Relaxed structures: Fm-3m Cs2TeCl6(100) on C2/c GdNbO4(010)

1 cell of Cs2TeCl6(100) on 2 of GdNbO4(010), with [01-1] along [100]; the film is strained by +4.6% and −4.1% in the plane and +0.1% along its normal. The learned potential PET-MAD placed the film on the substrate, for up to three pairs of terminations. DFT then relaxed up to 6 Å on each side of the interface, with the rest of the substrate held and the rest of the film rigid, and the same atoms of each slab alone.

The interface (24 Cl, 8 Cs, 16 Gd, 16 Nb, 64 O and 4 Te atoms), relaxed in r2SCAN+rVV10:
132
Lattice="-4.6972 5.3099 0 -5.4927 -5.3099 0 0 0 57.6" pbc="T T F"
O -5.345 -1.091 6.805
O -7.386 1.103 6.803
O -2.292 1.103 6.803
O -4.947 4.219 6.805
Gd -4.019 -2.654 7.791
Nb -6.369 0.002 7.849
Nb -1.274 0.002 7.849
Gd -3.622 2.656 7.791
O -5.538 -4.035 8.67
O -7.592 -1.275 8.666
O -2.497 -1.275 8.666
O -5.141 1.275 8.67
O -4.987 -1.322 9.481
O -7.746 1.322 9.481
O -2.651 1.322 9.481
O -4.59 3.988 9.481
Nb -8.917 0.002 10.252
Nb -3.822 0.002 10.252
Gd -6.566 -2.654 10.495
Gd -6.168 2.656 10.495
O -5.436 -4.464 11.37
O -7.699 -0.845 11.368
O -2.604 -0.845 11.368
O -5.038 0.846 11.37
O -5.214 -1.815 12.245
O -7.524 1.815 12.245
O -2.429 1.815 12.245
O -4.816 3.495 12.245
Gd -6.369 0 13.14
Gd -1.274 0 13.14
Nb -4.02 -2.655 13.386
Nb -3.622 2.655 13.386
O -5.171 -3.954 14.207
O -7.964 -1.356 14.207
O -2.869 -1.356 14.207
O -4.773 1.356 14.207
O -5.417 -1.356 14.912
O -7.321 1.356 14.912
O -2.226 1.356 14.912
O -5.019 3.954 14.912
Nb -6.568 -2.655 15.733
Nb -6.17 2.655 15.733
Gd -8.916 0 15.979
Gd -3.821 0 15.979
O -5.374 -3.495 16.875
O -7.761 -1.815 16.875
O -2.666 -1.815 16.875
O -4.976 1.815 16.875
O -5.175 -0.84 17.752
O -7.562 0.84 17.752
O -2.467 0.84 17.752
O -4.777 4.47 17.752
Gd -4.02 -2.655 18.647
Gd -3.622 2.655 18.647
Nb -6.369 0 18.894
Nb -1.274 0 18.894
O -5.616 -4.011 19.715
O -7.519 -1.299 19.715
O -2.424 -1.299 19.715
O -5.218 1.299 19.715
O -4.972 -1.299 20.419
O -7.765 1.299 20.419
O -2.67 1.299 20.419
O -4.574 4.011 20.419
Nb -8.916 0 21.24
Nb -3.821 0 21.24
Gd -6.568 -2.655 21.487
Gd -6.17 2.655 21.487
O -5.413 -4.47 22.382
O -7.723 -0.84 22.382
O -2.628 -0.84 22.382
O -5.015 0.84 22.382
O -5.209 -1.809 23.258
O -7.517 1.806 23.277
O -2.425 1.81 23.282
O -4.817 3.505 23.275
Gd -6.377 0.004 24.16
Gd -1.265 -0.003 24.165
Nb -4.018 -2.649 24.404
Nb -3.627 2.657 24.413
O -5.194 -3.951 25.198
O -7.939 -1.355 25.203
O -2.823 -1.363 25.186
O -4.807 1.357 25.19
O -5.314 -1.352 25.906
O -7.399 1.366 26.038
O -2.306 1.363 25.98
O -4.934 3.933 26.011
Nb -6.544 -2.634 26.699
Nb -6.163 2.648 26.831
Gd -3.825 -0.014 26.894
Gd -8.936 -0.014 27.029
O -5.549 -3.627 27.849
O -7.472 -1.569 27.846
O -2.494 -1.577 27.881
O -5.125 1.574 27.889
Cl -4.314 4.566 29.772
Cs -1.942 1.938 30.274
Te -4.245 4.625 32.524
Cl -4.896 -3.459 32.613
Cl -7.206 -0.787 32.609
Cl -2.076 -0.59 32.67
Cl -4.392 2.09 32.675
Cs -6.995 1.972 35.028
Cl -4.217 4.649 34.996
Cl -4.646 -0.683 35.185
Cs -1.886 1.979 35.228
Cl -4.747 -3.237 37.726
Cl -7.183 -0.67 37.728
Te -4.64 -0.68 37.728
Cl -2.097 -0.688 37.728
Cl -4.528 1.878 37.728
Cl -4.639 -0.68 40.278
Cs -1.893 1.978 40.276
Cs -6.988 1.978 40.371
Cl -4.242 4.631 40.372
Cl -4.926 -3.432 42.923
Cl -7.192 -0.688 42.923
Cl -2.088 -0.67 42.922
Cl -4.349 2.073 42.92
Te -4.242 4.63 42.922
Cs -6.986 1.976 45.417
Cl -4.245 4.626 45.479
Cl -4.634 -0.679 45.632
Cs -1.891 1.976 45.639
Cl -4.766 -3.23 48.09
Cl -2.094 -0.783 48.115
Cl -7.182 -0.586 48.107
Cl -4.511 1.869 48.098
Te -4.639 -0.679 48.166
Cs -6.99 1.976 50.479
Cl -4.647 -0.688 50.78

The strained slab of Fm-3m Cs2TeCl6(100) alone (24 Cl, 8 Cs and 4 Te atoms), relaxed in r2SCAN+rVV10:
36
Lattice="-4.6972 5.3099 0 -5.4927 -5.3099 0 0 0 34.56" pbc="T T F"
Cl -4.24 4.62 6.832
Cs -1.889 1.968 7.144
Cl -4.901 -3.45 9.514
Cl -7.188 -0.799 9.505
Cl -2.085 -0.582 9.505
Cl -4.371 2.071 9.515
Te -4.239 4.62 9.453
Cs -6.982 1.971 11.965
Cl -4.239 4.62 11.978
Cl -4.638 -0.689 12.133
Cs -1.889 1.967 12.182
Cl -4.745 -3.246 14.683
Cl -7.18 -0.679 14.685
Te -4.637 -0.689 14.684
Cl -2.095 -0.697 14.685
Cl -4.526 1.869 14.685
Cl -4.637 -0.689 17.235
Cs -1.891 1.969 17.233
Cs -6.985 1.968 17.328
Cl -4.239 4.622 17.329
Cl -4.923 -3.441 19.88
Cl -7.19 -0.697 19.879
Cl -2.085 -0.679 19.879
Cl -4.347 2.064 19.877
Te -4.239 4.621 19.879
Cs -6.983 1.967 22.374
Cl -4.242 4.617 22.436
Cl -4.632 -0.688 22.589
Cs -1.888 1.967 22.595
Cl -4.763 -3.239 25.047
Cl -2.091 -0.793 25.071
Te -4.637 -0.688 25.123
Cl -7.179 -0.596 25.064
Cl -4.508 1.859 25.055
Cs -6.987 1.967 27.436
Cl -4.644 -0.697 27.737
